Relaxed structures from a DFT study of Ti vacancy in TiSi (Pnma)

They can include metastable forms and reference structures, such as a clean host or a free molecule. Learned potentials proposed many of the starting structures, and made any amorphous part.

A periodic cell (Si48Ti47), relaxed in r2SCAN:
95
Lattice="6.5063 0 9.9791 6.5063 0 -9.9791 6.5063 10.8941 0" pbc="T T T"
Si 12.726 9.986 -8.207
Ti 10.905 8.171 -8.125
Si 6.789 0.908 -6.768
Ti 8.587 2.728 -6.828
Ti 8.614 6.352 -6.844
Si 13.295 8.168 -6.767
Si 10.046 4.536 -5.718
Si 10.047 8.171 -5.712
Ti 5.365 2.728 -5.63
Ti 11.871 6.344 -5.636
Ti 11.871 9.983 -5.63
Ti 7.659 4.531 -4.358
Ti 14.165 8.18 -4.358
Ti 7.656 0.908 -4.347
Si 9.484 2.703 -4.275
Si 9.476 6.353 -4.27
Si 9.475 9.986 -4.268
Si 15.99 10.008 -4.275
Si 6.224 2.721 -3.219
Si 6.222 6.353 -3.221
Si 12.728 6.358 -3.221
Si 12.73 9.99 -3.219
Ti 4.399 0.908 -3.14
Ti 10.902 0.908 -3.127
Ti 10.906 4.534 -3.139
Ti 10.901 8.173 -3.126
Ti 8.616 2.721 -1.853
Ti 8.617 6.353 -1.856
Ti 15.123 6.358 -1.856
Ti 8.616 9.996 -1.851
Ti 15.122 9.99 -1.853
Si 6.792 0.908 -1.762
Si 6.796 4.54 -1.777
Si 13.303 4.543 -1.774
Si 6.797 8.168 -1.774
Si 13.302 8.17 -1.777
Si 3.571 0.908 -0.716
Si 10.046 0.908 -0.715
Ti 5.367 2.744 -0.662
Si 3.519 4.525 -0.701
Si 10.046 4.538 -0.721
Si 10.025 8.186 -0.701
Si 16.552 8.173 -0.721
Ti 11.873 9.967 -0.662
Ti 11.872 2.723 -0.641
Ti 5.356 6.346 -0.643
Ti 11.862 6.364 -0.642
Ti 18.378 9.988 -0.641
Ti 1.143 0.908 0.635
Ti 7.658 0.908 0.647
Ti 7.648 4.526 0.643
Ti 14.17 4.525 0.634
Ti 7.664 8.186 0.634
Ti 14.154 8.185 0.643
Si 9.471 2.724 0.724
Si 9.466 6.351 0.718
Si 15.972 6.36 0.718
Si 15.977 9.987 0.724
Si 3.063 2.663 0.778
Si 9.57 10.048 0.778
Si 6.116 2.671 1.789
Si 12.726 2.725 1.772
Si 6.233 6.36 1.763
Si 12.739 6.351 1.763
Si 12.622 10.04 1.789
Ti 10.901 0.908 1.854
Ti 10.905 4.54 1.854
Ti 4.402 4.559 1.854
Ti 10.909 8.152 1.854
Ti 8.622 2.718 3.133
Ti 8.614 6.358 3.135
Ti 15.128 9.993 3.133
Si 6.756 0.908 3.223
Si 6.793 4.525 3.183
Si 13.295 4.543 3.212
Si 13.299 8.186 3.183
Ti 8.587 9.982 3.151
Si 3.575 0.908 4.199
Si 10.052 0.908 4.267
Si 10.047 4.54 4.268
Ti 11.871 6.367 4.343
Si 10.046 8.175 4.261
Ti 5.375 2.743 4.374
Ti 11.882 9.968 4.374
Ti 7.657 0.908 5.625
Ti 7.645 4.538 5.617
Ti 14.152 8.172 5.617
Si 9.474 2.725 5.711
Si 9.476 6.358 5.709
Si 6.229 2.721 6.769
Ti 10.906 8.176 6.84
Si 12.735 9.989 6.769
Ti 10.901 4.538 6.853
Ti 8.616 2.715 8.128
Si 6.799 0.908 8.21
